Relaxed surfaces of Bi2S2Se (Pnma)

Miller indices refer to the conventional cell with roughly a = 11.3 Å, b = 4.0 Å, c = 11.3 Å. A slab's termination, or an adsorbate's site, needn't be the most stable one. Unless it was free, the lattice is the bulk crystal's, which may come from another functional.

A (100) slab (8 Bi, 8 S and 4 Se atoms), relaxed in r2SCAN+rVV10 with the first 6 atoms held:
20
Lattice="4.0274 0 0 0 11.1841 0 0 0 25.3669" pbc="T T F"
S 3.021 4.957 11.152
Bi 3.021 0.318 11.611
Se 1.007 2.193 12.343
Se 3.021 7.785 13.024
Bi 1.007 5.91 13.756
S 1.007 10.549 14.214
Se 3.021 9.036 7.107
Bi 1.007 10.747 8.034
S 1.007 6.108 8.242
S 3.021 1.473 9.269
Bi 3.021 7.346 9.422
Bi 1.007 3.635 9.974
S 1.007 9.703 10.349
S 3.021 4.111 15.018
Bi 3.021 9.227 15.393
Bi 1.007 1.754 15.945
S 1.007 7.065 16.098
S 3.021 0.516 17.125
Bi 3.021 5.155 17.333
Se 1.007 3.444 18.259

A (301) slab (24 Bi, 24 S and 12 Se atoms), relaxed in r2SCAN+rVV10 with the first 28 atoms held:
60
Lattice="4.0274 0 0 0 35.4971 0 0 0 28.0269" pbc="T T F"
Bi 1.007 10.226 11.692
Bi 3.021 23.64 11.983
Se 1.007 21.629 12.063
Bi 3.021 6.493 12.191
Bi 1.007 17.654 12.185
Se 3.021 2.518 12.313
Bi 1.007 0.508 12.393
Bi 3.021 13.922 12.684
Bi 1.007 31.582 12.938
S 3.021 33.917 13.048
S 3.021 11.028 13.272
Se 1.007 8.027 13.495
S 3.021 29.976 13.686
S 1.007 15.827 14.038
S 3.021 18.892 13.988
S 1.007 4.743 14.341
Se 3.021 26.692 14.532
S 1.007 23.691 14.755
S 1.007 0.802 14.979
Bi 3.021 3.136 15.089
Bi 1.007 20.797 15.343
Bi 3.021 34.211 15.634
Se 1.007 32.2 15.714
Bi 3.021 17.065 15.842
Bi 1.007 28.225 15.836
Bi 1.007 11.079 16.044
Se 3.021 13.09 15.964
Bi 3.021 24.493 16.335
Se 3.021 5.108 7.263
Bi 1.007 6.59 8.544
Se 3.021 27.491 8.582
Bi 1.007 25.534 8.886
S 1.007 1.3 9.262
Bi 3.021 3.029 9.433
Bi 1.007 20.993 9.42
S 3.021 23.408 9.412
S 3.021 19.352 9.736
S 3.021 8.171 10.236
S 1.007 5.029 10.566
S 1.007 29.866 10.639
Se 3.021 16.103 10.923
S 1.007 13.041 11.134
Bi 3.021 28.237 11.304
S 1.007 25.785 11.418
S 3.021 8.934 16.608
Bi 1.007 6.482 16.723
S 3.021 21.678 16.893
Se 1.007 18.615 17.104
S 3.021 4.853 17.388
S 3.021 29.689 17.461
S 1.007 26.548 17.791
S 1.007 15.367 18.29
S 1.007 11.311 18.615
Bi 3.021 13.726 18.607
Bi 1.007 31.69 18.594
S 3.021 33.419 18.765
Bi 3.021 9.185 19.141
Se 1.007 7.228 19.445
Bi 3.021 28.128 19.483
Se 1.007 29.611 20.764
